Relaxed point defects in Lu3AuO6 (P-1)

Each is one defect in a periodic cell, named by the atoms that it adds and removes. Nearby atoms may have rearranged, and its site needn't be the most stable one. Unless it was free, the lattice is the bulk crystal's, which may come from another functional.

O in place of one Au atom (Au5Lu18O37, charge -3), loosely relaxed in r2SCAN:
60
Lattice="4.9568 -5.3161 -6.794 -5.0288 -5.5968 6.776 -5.3812 5.4354 -6.7889" pbc="T T T"
Lu -0.447 -0.145 -13.21
O -0.43 -1.586 -11.419
O -1.973 -1.224 -8.666
O -2.194 1.573 -8.652
Lu -3.66 -2.511 -8.586
Lu -0.251 -2.382 -8.614
Lu -3.751 3.014 -8.507
O -3.617 -4.051 -7.12
O 3.163 -4.022 -7.058
O -0.251 -3.937 -7.071
Lu -1.956 0.103 -7.016
O -3.902 1.462 -6.95
Lu -5.441 -0.068 -6.747
O -3.668 -1.339 -6.567
O -0.168 -1.309 -6.549
O -5.322 -4.17 -5.121
Lu -3.666 -2.919 -5.108
Lu -0.219 -2.848 -5.02
Lu -3.682 2.529 -5.023
O -1.913 -4.396 -4.918
O 1.498 -4.332 -4.885
O -5.397 1.004 -4.851
O -1.886 1.042 -4.948
O -1.991 -7.247 -4.093
O 1.442 -7.166 -4.103
O -5.428 -1.786 -4.148
O -1.915 -1.769 -4.071
O 1.495 -1.733 -4.019
Au -2.696 -0.023 -3.458
Au -2.735 -5.483 -3.449
Au 0.732 -5.418 -3.396
Au -6.175 -0.089 -3.421
O -6.403 -4.123 -3.123
O -3.425 -3.727 -2.762
O -6.867 1.678 -2.76
O -3.452 1.727 -2.763
O -0.033 -3.664 -2.722
O -3.518 -6.569 -1.964
O -6.956 -1.244 -1.993
O -3.534 -1.125 -2
O -0.077 -6.519 -1.931
Lu -5.239 -2.73 -1.882
Lu -1.778 -8.078 -1.802
Lu -1.774 -2.571 -1.796
O -0.102 -0.998 -1.809
O -5.114 -4.132 -0.218
O -1.795 -4.113 -0.235
Lu -6.903 -0.073 -0.118
Lu -3.504 -0.055 -0.071
Lu -3.481 -5.544 0.022
O -1.757 -6.951 0.2
O -8.506 -1.525 0.198
O -5.191 -1.47 0.215
O -1.883 -1.487 0.173
Lu -1.732 -8.531 1.738
Lu -5.217 -3.017 1.746
Lu -1.727 -2.913 1.799
O -3.471 -4.501 1.964
Au -4.294 -5.565 3.443
O -5.026 -3.792 4.025

O in place of one Au atom (Au5Lu18O37, charge -5, atomic moments summing to 1.9 μB), loosely relaxed in r2SCAN:
60
Lattice="4.9568 -5.3161 -6.794 -5.0288 -5.5968 6.776 -5.3812 5.4354 -6.7889" pbc="T T T"
O -0.339 -0.517 -11.161
O -0.429 -1.99 -10.913
O -1.979 1.795 -8.956
O -2.035 -1.223 -8.667
Lu -3.713 -2.514 -8.558
Lu -0.308 -2.425 -8.598
Lu -3.692 2.985 -8.531
Lu -1.979 0.269 -7.215
O -3.648 -4.067 -7.069
O -0.242 -3.997 -7.056
O 3.16 -3.976 -7.057
O -3.863 1.449 -6.993
Lu -1.964 -5.425 -6.695
Lu 1.5 -5.39 -6.689
O -3.721 -1.307 -6.55
Lu -5.433 -5.487 -6.52
O -0.236 -1.288 -6.542
O -5.389 -3.959 -5.078
Lu -3.666 -2.817 -5.024
Lu -0.224 -2.807 -5.012
O -1.916 0.988 -5.018
Lu -3.616 2.471 -5.025
O -1.913 -4.205 -4.907
O 1.531 -4.173 -4.886
O -5.423 0.927 -4.897
O -1.974 -7.307 -4.189
O 1.454 -7.242 -4.203
O -5.49 -1.787 -3.963
O -1.905 -1.734 -4.005
O 1.494 -1.695 -3.984
Au -2.789 -5.441 -3.416
Au 0.712 -5.403 -3.379
Au -6.211 -0.049 -3.364
Au -2.684 0.008 -3.438
O -6.973 1.684 -2.766
O -3.455 1.738 -2.796
O -3.516 -3.573 -2.653
O -0.062 -3.563 -2.591
O -3.577 -6.691 -1.897
O -0.136 -6.646 -1.887
O -7.001 -1.064 -1.866
O -3.476 -0.981 -1.893
Lu -1.833 -8.051 -1.814
Lu -5.268 -2.608 -1.794
Lu -1.775 -2.512 -1.77
O -0.071 -0.937 -1.793
O -5.157 -4.102 -0.21
O -1.859 -4.088 -0.235
Lu -3.543 -5.537 -0.061
Lu -0.088 -5.445 -0.085
O -8.594 -1.553 0.241
O -5.173 -1.486 0.231
O -1.795 -6.887 0.257
O -1.724 -1.461 0.266
Lu -1.786 -8.394 1.781
Lu -5.221 -3.047 1.778
Lu -1.811 -3.01 1.79
O -3.486 -4.562 1.918
Au -4.298 -5.555 3.446
O -5.05 -3.802 4.029

O in place of one Au atom (Au5Lu18O37, charge -2, atomic moments summing to 0.9 μB), loosely relaxed in r2SCAN:
60
Lattice="4.9568 -5.3161 -6.794 -5.0288 -5.5968 6.776 -5.3812 5.4354 -6.7889" pbc="T T T"
Lu -0.414 -0.134 -13.182
O -0.419 -1.61 -11.357
O -2.397 1.261 -8.896
Lu -0.254 -2.397 -8.65
O -1.996 -1.273 -8.663
Lu -3.689 -2.552 -8.57
Lu -3.72 3.005 -8.523
O -3.717 -4.093 -7.051
O 3.231 -3.994 -7.054
O -0.237 -3.93 -7.071
Lu -1.971 0.042 -6.987
O -3.861 1.442 -6.972
O -0.159 -1.294 -6.56
O -3.696 -1.369 -6.549
Lu -3.683 -2.929 -5.06
O -5.366 -4.235 -4.951
Lu -0.205 -2.844 -5.024
O -1.88 1.038 -4.955
Lu -3.677 2.509 -5.02
O -1.906 -4.384 -4.917
O 1.539 -4.319 -4.879
O -5.415 0.982 -4.844
O -1.998 -7.239 -4.108
O 1.439 -7.18 -4.102
O -5.421 -1.811 -4.128
O -1.916 -1.77 -4.082
O 1.521 -1.734 -4.02
Au -2.726 -5.477 -3.451
Au -2.668 -0.014 -3.46
Au 0.735 -5.426 -3.41
Au -6.183 -0.121 -3.412
O -6.516 -3.852 -3.033
O -3.436 1.723 -2.764
O -3.411 -3.723 -2.726
O -0.015 -3.665 -2.729
O -6.9 1.619 -2.729
O -3.536 -6.572 -1.994
O -6.934 -1.287 -1.959
O -3.469 -1.094 -1.983
O -0.072 -6.525 -1.946
Lu -1.773 -8.057 -1.828
Lu -5.103 -2.579 -1.805
Lu -1.718 -2.559 -1.797
O -0.035 -1.011 -1.801
O -5.231 -4.105 -0.284
O -1.794 -4.086 -0.24
Lu -3.509 -5.489 -0.055
Lu -6.907 -0.047 -0.112
Lu -3.456 -0.013 -0.055
Lu -0.067 -5.483 0.014
O -1.787 -6.907 0.171
O -8.487 -1.548 0.205
O -1.843 -1.467 0.184
O -5.148 -1.447 0.199
Lu -1.751 -8.468 1.68
Lu -5.232 -3.009 1.744
Lu -1.736 -2.911 1.81
O -3.499 -4.5 1.918
Au -4.28 -5.566 3.423
O -5.03 -3.8 3.999

O in place of one Au atom (Au5Lu18O37, charge -4, atomic moments summing to 1 μB), loosely relaxed in r2SCAN:
60
Lattice="4.9568 -5.3161 -6.794 -5.0288 -5.5968 6.776 -5.3812 5.4354 -6.7889" pbc="T T T"
O -0.335 -0.524 -11.147
O -0.429 -1.985 -10.899
O -1.978 1.795 -9
O -2.031 -1.208 -8.692
Lu -3.709 -2.503 -8.575
Lu -0.304 -2.4 -8.613
Lu -3.692 2.987 -8.54
Lu -1.978 0.268 -7.222
O -3.651 -4.052 -7.071
O -0.264 -3.979 -7.041
O 3.16 -3.99 -7.04
O -3.872 1.448 -7.005
Lu -1.968 -5.408 -6.764
Lu 1.492 -5.387 -6.721
O -3.699 -1.299 -6.564
O -0.224 -1.294 -6.56
Lu -5.434 -5.488 -6.518
O -5.377 -3.965 -5.068
Lu -3.67 -2.814 -5.055
Lu -0.231 -2.819 -5.005
O -1.919 1.03 -5
Lu -3.638 2.471 -5.035
O -1.944 -4.31 -4.858
O 1.517 -4.2 -4.886
O -5.412 0.948 -4.886
O 1.44 -7.232 -4.178
O -2.021 -7.214 -4.132
O -5.46 -1.781 -3.979
O -1.921 -1.752 -4.017
O 1.477 -1.68 -4.007
Au -2.775 -5.447 -3.413
Au 0.723 -5.4 -3.37
Au -6.194 -0.05 -3.367
Au -2.683 0.003 -3.436
O -3.44 1.745 -2.773
O -3.472 -3.682 -2.692
O -6.962 1.677 -2.748
O -0.057 -3.562 -2.635
O -3.548 -6.585 -1.94
O -0.142 -6.618 -1.888
O -6.99 -1.097 -1.894
O -3.479 -1.039 -1.916
Lu -1.822 -8.055 -1.775
Lu -5.258 -2.637 -1.814
Lu -1.756 -2.525 -1.759
O -0.073 -0.947 -1.793
O -5.15 -4.1 -0.208
O -1.853 -4.1 -0.23
Lu -3.54 -5.543 0.008
Lu -0.088 -5.468 -0.047
O -8.583 -1.549 0.24
O -5.19 -1.481 0.224
O -1.801 -6.913 0.269
O -1.734 -1.462 0.266
Lu -1.785 -8.426 1.824
Lu -5.235 -3.018 1.782
Lu -1.812 -2.997 1.799
O -3.503 -4.521 1.941
Au -4.315 -5.544 3.451
O -5.068 -3.788 4.039

Lu in place of one O atom (Au6Lu19O35, charge +1), loosely relaxed in r2SCAN:
60
Lattice="4.9568 -5.3161 -6.794 -5.0288 -5.5968 6.776 -5.3812 5.4354 -6.7889" pbc="T T T"
Lu -0.48 0.04 -13.43
O -0.433 -1.594 -10.992
Au -1.228 0.109 -10.21
Lu -3.655 -2.512 -8.669
O -2.012 -0.959 -8.721
Lu -0.247 -2.509 -8.633
Lu -3.726 2.891 -8.647
O -3.811 -4.014 -7.084
O -0.347 -3.989 -7.07
O -3.703 1.419 -7.11
O 3.188 -3.867 -6.925
Lu -1.934 0.04 -6.777
O -0.222 -1.368 -6.599
O -3.79 -1.235 -6.101
Lu -3.623 -3.179 -5.081
Lu -0.318 -2.902 -5.059
Lu -3.65 2.64 -5.108
O -1.97 -4.573 -4.995
O 1.451 -4.34 -4.958
O -5.278 0.999 -4.865
O -2.085 1.115 -4.906
O -5.477 -4.301 -4.849
O 1.451 -7.126 -4.169
O -2.044 -1.924 -4.152
O 1.416 -1.715 -4.161
O -2.034 -7.3 -4.025
Lu -3.539 -0.283 -3.987
Au -6.266 -0.287 -3.581
Au 0.703 -5.41 -3.46
Au -2.775 -5.543 -3.442
O -6.986 -3.754 -2.801
O -3.575 -3.817 -2.791
O -0.079 -3.69 -2.739
O -6.954 1.801 -2.709
O -3.429 1.531 -2.503
Au -1.642 0.34 -2.315
O -7.02 -1.336 -2.064
O -3.726 -1.326 -2.031
O -0.02 -0.992 -1.954
O -3.551 -6.578 -1.933
O -0.018 -6.498 -1.935
Lu -1.881 -2.602 -1.894
Lu -1.774 -7.889 -1.736
Lu -5.302 -2.714 -1.692
O -1.852 -4.068 -0.262
Lu -6.975 -0.063 -0.275
O -5.271 -4.188 -0.184
Lu -3.569 -0.059 -0.173
Lu -0.08 -5.34 -0.095
Lu -3.528 -5.551 0.011
O -8.665 -1.501 0.122
O -1.722 -6.84 0.246
O -5.307 -1.479 0.202
O -1.779 -1.423 0.169
Lu -1.919 -8.421 1.744
Lu -5.278 -3 1.762
Lu -1.766 -2.933 1.793
O -3.434 -4.419 1.867
Au -4.158 -5.517 3.323
O -4.859 -3.716 3.965

Lu in place of one O atom (Au6Lu19O35, charge +3), relaxed in r2SCAN:
60
Lattice="4.9568 -5.3161 -6.794 -5.0288 -5.5968 6.776 -5.3812 5.4354 -6.7889" pbc="T T T"
O -0.468 -1.549 -10.943
O -1.886 -1.105 -8.672
Lu -0.299 -2.593 -8.555
Lu -3.668 -2.506 -8.536
Lu -3.547 2.929 -8.394
O -3.63 -4.05 -6.982
O 3.231 -3.98 -7.003
O -0.24 -4.008 -6.945
O -3.839 1.436 -6.926
Lu -5.362 -5.451 -6.751
Lu -2.096 0.018 -6.837
Lu -1.961 -5.43 -6.682
O -3.733 -1.365 -6.56
O -0.245 -1.249 -6.561
Lu -3.655 -2.858 -5.022
Lu -0.206 -2.772 -4.979
O -1.857 1.189 -4.951
Lu -3.739 2.549 -4.956
O -5.449 1.018 -4.862
O -5.304 -4.254 -4.784
O -1.878 -4.313 -4.774
O 1.561 -4.297 -4.79
Au 3.164 -5.706 -4.469
O -1.924 -1.716 -4.074
O -2.032 -7.138 -4.034
O -5.49 -1.802 -4.008
O 1.339 -7.202 -3.947
Au -2.618 0.062 -3.458
Au -6.236 -0.041 -3.392
Au -2.626 -5.403 -3.301
Au 0.651 -5.388 -3.318
Lu -5.344 -5.294 -2.825
O -6.966 1.696 -2.764
O 0.089 -3.578 -2.676
O -3.444 1.762 -2.721
O -3.568 -3.736 -2.601
O -3.365 -1.005 -1.978
O -3.63 -6.466 -1.886
O -0.142 -6.517 -1.922
O -6.976 -1.111 -1.889
O 0.12 -1.062 -1.895
Lu -1.782 -8.079 -1.803
Lu -1.697 -2.571 -1.773
Lu -5.132 -2.296 -1.825
O -6.45 -3.954 -1.542
O -1.897 -4.19 -0.246
Lu -3.43 -0.014 -0.064
Lu -0.064 -5.426 -0.031
O -1.643 -6.989 0.17
O -5.082 -1.584 0.229
O -1.684 -1.524 0.157
Lu -3.376 -5.813 0.265
O -8.586 -1.53 0.283
Lu -1.701 -8.403 1.708
Lu -1.823 -3.092 1.721
O -3.683 -4.368 1.821
Lu -5.293 -2.874 1.956
O -3.441 -7.132 2.407
Au -4.277 -5.532 3.365
O -5.018 -3.856 4.175

Lu in place of one O atom (Au6Lu19O35, charge +5), loosely relaxed in r2SCAN:
60
Lattice="4.9568 -5.3161 -6.794 -5.0288 -5.5968 6.776 -5.3812 5.4354 -6.7889" pbc="T T T"
O -0.313 -1.593 -10.938
Au -1.196 0.134 -10.333
O -1.98 -0.986 -8.926
Lu -3.668 -2.408 -8.807
Lu -0.205 -2.473 -8.664
Lu -3.638 2.872 -8.553
O -0.115 -3.969 -7.111
O -3.772 1.358 -7.053
O 3.119 -3.919 -7.027
Lu -1.932 0.032 -6.962
O -3.666 -1.576 -6.771
O -0.278 -1.365 -6.75
Lu -5.446 -0.156 -6.577
O -2.301 -4.19 -5.399
Lu -0.322 -2.861 -5.191
Lu -3.632 2.337 -5.079
O -5.259 -4.359 -5.011
O -1.865 0.977 -4.958
O 1.489 -4.259 -4.907
Lu -3.651 -2.612 -4.891
O -5.469 1.112 -4.774
Lu -3.479 -5.733 -4.379
O -5.506 -1.599 -4.375
O -2.027 -7.344 -4.233
O 1.419 -7.153 -4.148
O -1.88 -1.705 -4.066
Au 0.733 -5.399 -3.516
Au -6.258 -0.062 -3.386
Au -2.671 0.003 -3.43
O -6.948 -3.754 -2.845
O -3.332 -3.799 -2.795
O -0.263 -3.784 -2.833
O -3.459 1.737 -2.792
Au -1.844 -5.1 -2.366
O -6.982 1.504 -2.292
O -7.001 -1.338 -2.054
O -3.377 -6.38 -2.038
O -0.228 -6.372 -2.018
O 0.073 -1.196 -1.979
O -3.525 -1.107 -2.001
Lu -1.817 -8.099 -1.878
Lu -5.178 -2.691 -1.827
Lu -1.747 -2.385 -1.747
O -5.253 -4.17 -0.306
Lu -6.745 -0.016 -0.349
O -1.785 -4.033 -0.158
Lu -3.461 -0.036 -0.031
O -1.768 -6.914 0.088
O -5.195 -1.464 0.072
Lu -3.561 -5.641 0.213
O -1.649 -1.332 0.183
O -8.62 -1.297 0.31
Lu -5.289 -2.964 1.594
Lu -1.833 -8.374 1.693
Lu -1.742 -2.878 1.675
O -3.514 -4.323 2.017
O -3.632 -7.115 2.304
Au -4.23 -5.55 3.412
O -4.81 -4.055 4.695
Lu -5.132 -5.491 6.556

Lu in place of one O atom (Au6Lu19O35, charge -1), relaxed in r2SCAN:
60
Lattice="4.9568 -5.3161 -6.794 -5.0288 -5.5968 6.776 -5.3812 5.4354 -6.7889" pbc="T T T"
O -0.425 -1.459 -11.55
Au -1.197 0.098 -10.544
O -2.026 1.693 -9.681
Lu -3.692 2.763 -8.691
Lu -3.64 -2.493 -8.562
Lu -0.282 -2.462 -8.464
O -1.995 -1.1 -8.499
O -3.664 1.293 -7.158
O -3.825 -4.161 -7.023
O -0.528 -3.975 -6.974
O 3.415 -3.927 -6.825
Lu -5.452 5.175 -6.672
Lu -1.952 -0.109 -6.649
O -0.101 -1.369 -6.473
O -3.815 -1.375 -6.318
Lu -3.711 2.506 -5.228
Lu -3.652 -3.193 -5.097
O 1.424 -4.382 -5.008
Lu -0.314 -2.951 -4.998
O -5.311 1.021 -4.976
O -1.965 -4.644 -4.874
O -2.296 0.935 -4.776
O 1.453 -7.2 -4.159
O -5.306 -2.224 -4.181
O -2.129 -1.94 -4.216
O -2.089 -7.446 -4.078
O 1.456 -1.794 -4.106
Lu -4.025 -0.42 -3.935
Au 0.699 -5.479 -3.505
Au -2.777 -5.693 -3.421
O -6.851 2.133 -2.995
O -0.108 -3.762 -2.767
Au -6.779 0.187 -2.757
O -3.509 -4 -2.687
Au -1.702 0.228 -2.664
O -3.53 1.408 -2.174
O -0.045 -6.589 -1.986
O -3.765 -1.391 -2.003
O -0.017 -1.1 -1.962
O -3.567 -6.739 -1.941
Lu -5.303 -2.897 -1.896
Lu -1.905 -2.614 -1.933
O -6.951 -1.578 -1.897
Lu -1.772 -8.07 -1.686
O -1.828 -4.083 -0.324
Lu -3.579 0.006 -0.277
O -5.355 -4.209 -0.166
Lu -3.533 -5.497 -0.116
Lu -0.091 -5.401 -0.142
O -8.659 -1.648 0.026
O -1.895 -1.443 0.008
Lu -6.95 -0.307 -0.026
O -1.783 -6.849 0.201
O -5.18 -1.485 0.306
Lu -1.759 -2.934 1.643
Lu -1.827 -8.377 1.807
O -3.44 -4.491 1.83
Lu -5.241 -3.036 1.769
Au -4.155 -5.585 3.329
O -4.843 -3.782 4.001

Lu in place of one O atom (Au6Lu19O35, charge +2, atomic moments summing to 0.9 μB), loosely relaxed in r2SCAN:
60
Lattice="4.9568 -5.3161 -6.794 -5.0288 -5.5968 6.776 -5.3812 5.4354 -6.7889" pbc="T T T"
Lu -0.455 -0.001 -13.36
O -0.435 -1.554 -11.061
Au -1.229 0.116 -10.213
O -2.018 -0.992 -8.751
Lu -3.676 -2.547 -8.692
Lu -0.244 -2.515 -8.617
Lu -3.715 2.902 -8.644
O -3.812 -4.026 -7.092
O -0.295 -4.013 -7.072
O -3.711 1.425 -7.111
O 3.196 -3.907 -6.959
Lu -1.933 0.072 -6.844
O -0.242 -1.371 -6.612
O -3.775 -1.231 -6.119
Lu -3.615 -3.168 -5.1
Lu -0.319 -2.889 -5.057
Lu -3.64 2.648 -5.11
O -1.959 -4.56 -5.002
O 1.465 -4.312 -4.91
O -5.273 1.005 -4.872
O -2.068 1.096 -4.923
O -5.48 -4.27 -4.838
O 1.422 -7.134 -4.183
O -2.034 -1.913 -4.129
O 1.412 -1.705 -4.145
Lu -3.53 -0.286 -4.064
O -2.029 -7.272 -4.039
Au -6.243 -0.28 -3.579
Au -2.778 -5.523 -3.45
Au 0.704 -5.41 -3.438
O -6.969 -3.752 -2.765
O -3.576 -3.787 -2.799
O -0.07 -3.689 -2.719
O -6.944 1.79 -2.723
O -3.377 1.591 -2.583
Au -1.737 0.325 -2.225
O -7 -1.329 -2.074
O -3.633 -1.222 -2.015
O -3.566 -6.559 -1.943
O -0.012 -6.511 -1.933
Lu -1.864 -2.65 -1.883
O -0.085 -0.954 -1.932
Lu -1.784 -7.858 -1.751
Lu -5.262 -2.689 -1.718
Lu -6.967 -0.055 -0.287
O -5.259 -4.176 -0.218
O -1.864 -4.09 -0.244
Lu -0.079 -5.345 -0.096
Lu -3.539 -5.562 0.024
Lu -3.591 -0.151 0.002
O -8.643 -1.506 0.105
O -1.728 -6.858 0.243
O -5.315 -1.501 0.193
O -1.768 -1.452 0.173
Lu -1.915 -8.413 1.743
Lu -5.3 -3.024 1.75
Lu -1.763 -2.957 1.798
O -3.466 -4.432 1.891
Au -4.206 -5.528 3.338
O -4.964 -3.757 3.984

Lu in place of one O atom (Au6Lu19O35, charge +4, atomic moments summing to 1 μB), relaxed in r2SCAN:
60
Lattice="4.9568 -5.3161 -6.794 -5.0288 -5.5968 6.776 -5.3812 5.4354 -6.7889" pbc="T T T"
O -0.348 -1.599 -10.948
Au -1.208 0.135 -10.347
O -1.981 -0.969 -8.917
Lu -3.676 -2.394 -8.791
Lu -0.202 -2.451 -8.65
Lu -3.656 2.825 -8.615
O -0.117 -3.973 -7.108
O 3.12 -3.915 -7.053
O -3.768 1.371 -7.047
Lu -1.947 0.02 -6.934
O -3.636 -1.58 -6.74
O -0.32 -1.375 -6.703
Lu -5.434 -0.178 -6.572
O -2.285 -4.192 -5.368
Lu -0.312 -2.887 -5.166
Lu -3.642 2.369 -5.081
O -5.269 -4.357 -5.02
O -1.873 0.994 -4.951
O 1.513 -4.277 -4.927
Lu -3.648 -2.623 -4.849
O -5.475 1.127 -4.784
O -5.516 -1.564 -4.435
Lu -3.476 -5.715 -4.303
O -2.017 -7.338 -4.213
O 1.409 -7.161 -4.15
O -1.864 -1.712 -4.048
Au 0.75 -5.384 -3.504
Au -6.266 -0.052 -3.393
Au -2.672 0.003 -3.432
O -6.937 -3.738 -2.874
O -3.426 -3.771 -2.812
O -0.055 -3.664 -2.848
O -3.468 1.725 -2.808
Au -1.846 -5.122 -2.296
O -6.994 1.494 -2.283
O -7.013 -1.331 -2.061
O -3.518 -6.512 -2.018
O -0.119 -6.41 -1.99
O 0.088 -1.176 -1.973
O -3.522 -1.111 -2.007
Lu -1.828 -8.065 -1.903
Lu -5.185 -2.697 -1.823
Lu -1.731 -2.415 -1.786
O -5.27 -4.174 -0.304
Lu -6.76 -0.019 -0.335
O -1.783 -4.04 -0.169
Lu -3.459 -0.035 -0.053
O -1.771 -6.911 0.064
O -5.199 -1.463 0.076
Lu -3.585 -5.667 0.18
O -1.65 -1.344 0.158
O -8.619 -1.258 0.364
Lu -5.287 -2.962 1.599
Lu -1.83 -8.372 1.665
Lu -1.757 -2.879 1.664
O -3.519 -4.333 1.985
O -3.612 -7.101 2.271
Au -4.218 -5.548 3.401
O -4.798 -4.063 4.69
Lu -5.126 -5.498 6.558

Au in place of one O atom (Au7Lu18O35, charge +1), loosely relaxed in r2SCAN:
60
Lattice="4.9568 -5.3161 -6.794 -5.0288 -5.5968 6.776 -5.3812 5.4354 -6.7889" pbc="T T T"
O -0.459 -1.607 -10.881
Au -1.17 0.145 -10.191
O -2.001 -0.907 -8.711
Lu -0.266 -2.444 -8.591
Lu -3.595 2.94 -8.56
Lu -3.719 -2.535 -8.529
O -3.663 -4.15 -7.046
O -0.248 -3.989 -7.031
O 3.201 -3.929 -6.992
O -3.669 1.395 -7
Lu 1.496 -5.361 -6.765
Lu -1.943 0.018 -6.738
O -0.199 -1.352 -6.563
O -3.531 -1.543 -6.485
Lu -3.469 -3.296 -5.039
Lu -0.193 -2.84 -5.035
O -5.527 1.192 -4.964
Lu -3.696 2.546 -4.989
O -5.392 -4.362 -4.889
Au -4.86 -1.157 -4.91
O -1.731 -4.538 -4.837
O 1.524 -4.28 -4.828
O -1.92 1.1 -4.823
O 1.406 -7.101 -4.136
O -1.9 -1.795 -4.059
O 1.492 -1.706 -4.089
O -2.008 -7.271 -4.043
Au -2.687 -5.528 -3.367
Au 0.737 -5.407 -3.366
Au -2.682 -0.017 -3.369
Au -6.279 0.074 -3.395
O -6.861 -3.651 -2.812
O -3.453 -3.743 -2.762
O -3.47 1.712 -2.697
O -7 1.872 -2.639
O -0.006 -3.773 -2.422
O -6.882 -1.205 -1.973
O -3.559 -6.572 -1.93
O -0.068 -6.543 -1.942
O -3.51 -1.112 -1.917
O 0.025 -1.074 -1.915
Lu -1.8 -8.04 -1.79
Lu -1.752 -2.472 -1.819
Lu -5.157 -2.653 -1.733
Lu -0.217 -5.087 -0.363
O -2.004 -3.964 -0.272
O -5.304 -4.149 -0.221
Lu -6.852 -0.162 -0.075
Lu -3.548 -5.523 0.029
Lu -10.385 -0.182 -0.005
O -1.752 -6.81 0.166
O -8.598 -1.551 0.223
O -5.136 -1.513 0.227
O -1.685 -1.38 0.219
Lu -1.808 -8.39 1.707
Lu -5.246 -3.009 1.803
Lu -1.827 -2.841 1.815
O -3.496 -4.425 1.94
Au -4.249 -5.55 3.4
O -4.988 -3.828 4.131

Au in place of one O atom (Au7Lu18O35, charge +3), loosely relaxed in r2SCAN:
60
Lattice="4.9568 -5.3161 -6.794 -5.0288 -5.5968 6.776 -5.3812 5.4354 -6.7889" pbc="T T T"
O -0.463 -1.671 -10.855
Au -1.273 0.04 -10.205
O -2.022 -1.02 -8.66
Lu -3.695 -2.56 -8.611
Lu -0.21 -2.475 -8.63
Lu -3.649 2.905 -8.553
O -3.739 -4.09 -7.043
O 3.152 -4.023 -7.01
O -0.327 -3.913 -6.975
O -3.65 1.369 -7.031
Lu -2.035 -5.441 -6.737
O -0.156 -1.018 -6.667
O -3.815 -1.487 -6.628
Lu -2.19 -0.2 -6.548
Lu -3.793 -2.959 -5.087
Lu -0.281 -2.869 -4.981
Lu -3.68 2.564 -5.019
O -5.427 -4.505 -4.89
O 1.476 -4.29 -4.88
O -5.376 1.054 -4.935
O -1.847 1.221 -4.921
O -2.038 -4.335 -4.798
O -2.046 -1.626 -4.409
O -2.037 -7.117 -4.129
O 1.488 -7.096 -4.111
O -5.448 -1.768 -4.108
Au -6.217 0.002 -3.476
Au -2.677 0.058 -3.479
Au 0.711 -5.391 -3.418
Au -2.742 -5.472 -3.31
O -6.914 1.728 -2.775
O -6.94 -3.735 -2.744
O -0.028 -3.642 -2.726
O -3.419 1.743 -2.706
O -3.638 -3.776 -2.527
O -0.076 -6.548 -2.019
Lu -5.282 -2.297 -1.989
O -3.435 -1.061 -2.018
O -0.038 -1.12 -2.013
O -7.07 -1.043 -1.983
Lu -1.731 -8.103 -1.758
O -3.358 -6.651 -1.792
Lu -1.782 -2.604 -1.71
Au -4.849 -4.88 -1.152
Lu -0.012 -5.404 -0.15
O -1.839 -4.182 -0.197
Lu -0.008 -0.021 -0.082
Lu -3.486 -0.063 -0.008
O -5.206 -1.612 0.128
O -8.679 -1.563 0.179
O -1.727 -1.466 0.178
O -1.418 -7.072 0.255
Lu -3.109 -5.891 0.498
Lu -1.76 -8.549 1.798
Lu -1.764 -2.929 1.768
O -3.586 -4.337 1.9
Lu -5.234 -2.836 1.925
O -3.516 -7.182 2.392
Au -4.309 -5.545 3.331
O -5.002 -3.86 4.12

Au in place of one O atom (Au7Lu18O35, charge -1), relaxed in r2SCAN:
60
Lattice="4.9568 -5.3161 -6.794 -5.0288 -5.5968 6.776 -5.3812 5.4354 -6.7889" pbc="T T T"
O -0.38 -1.616 -10.892
Au -1.147 0.111 -10.236
O -1.928 -0.883 -8.708
Lu -3.71 -2.488 -8.592
Lu -0.232 -2.468 -8.604
Lu -3.675 2.826 -8.571
O -3.677 -4.114 -7.051
O 3.188 -3.952 -7.059
O -3.613 1.325 -7.079
O -0.315 -4.041 -7.01
Lu -1.921 -0.046 -6.718
O -3.617 -1.452 -6.641
O -0.151 -1.395 -6.582
Lu -3.645 -3.01 -5.108
O -5.401 -4.395 -4.958
Lu -0.221 -2.89 -5.03
O -5.39 1.206 -5.04
Lu -3.703 2.496 -5.024
O 1.524 -4.326 -4.895
O -1.901 -4.377 -4.825
O -1.906 1.099 -4.832
O -1.993 -7.184 -4.188
O -1.952 -1.748 -4.155
Au -5.332 -1.059 -4.176
O 1.442 -7.158 -4.099
O 1.497 -1.716 -4.15
Au -2.737 -5.482 -3.403
Au 0.716 -5.426 -3.434
Au -2.697 -0.027 -3.394
O -6.959 2.103 -2.851
O -6.903 -3.742 -2.842
O -3.472 -3.744 -2.755
O -0.035 -3.696 -2.738
O -3.443 1.708 -2.682
Au -6.963 0.187 -2.49
O -3.535 -6.589 -1.956
O -0.093 -6.513 -1.98
O -0.025 -1.11 -1.973
O -3.475 -1.159 -1.931
Lu -1.786 -8.032 -1.827
Lu -1.744 -2.583 -1.82
Lu -5.172 -2.714 -1.74
O -6.955 -1.589 -1.614
O -1.843 -4.121 -0.317
O -5.253 -4.203 -0.204
Lu 0.004 -0.009 -0.063
Lu -3.482 -5.564 0.009
Lu -0.034 -5.433 -0.032
Lu -3.47 -0.05 -0.045
O -1.751 -6.926 0.14
O -8.774 -1.584 0.247
O -1.696 -1.425 0.178
Lu -6.922 -0.335 0.215
O -5.063 -1.535 0.281
Lu -1.806 -8.444 1.715
Lu -1.708 -2.942 1.749
Lu -5.192 -3.048 1.803
O -3.453 -4.46 1.911
Au -4.283 -5.589 3.346
O -5.002 -3.845 4.096
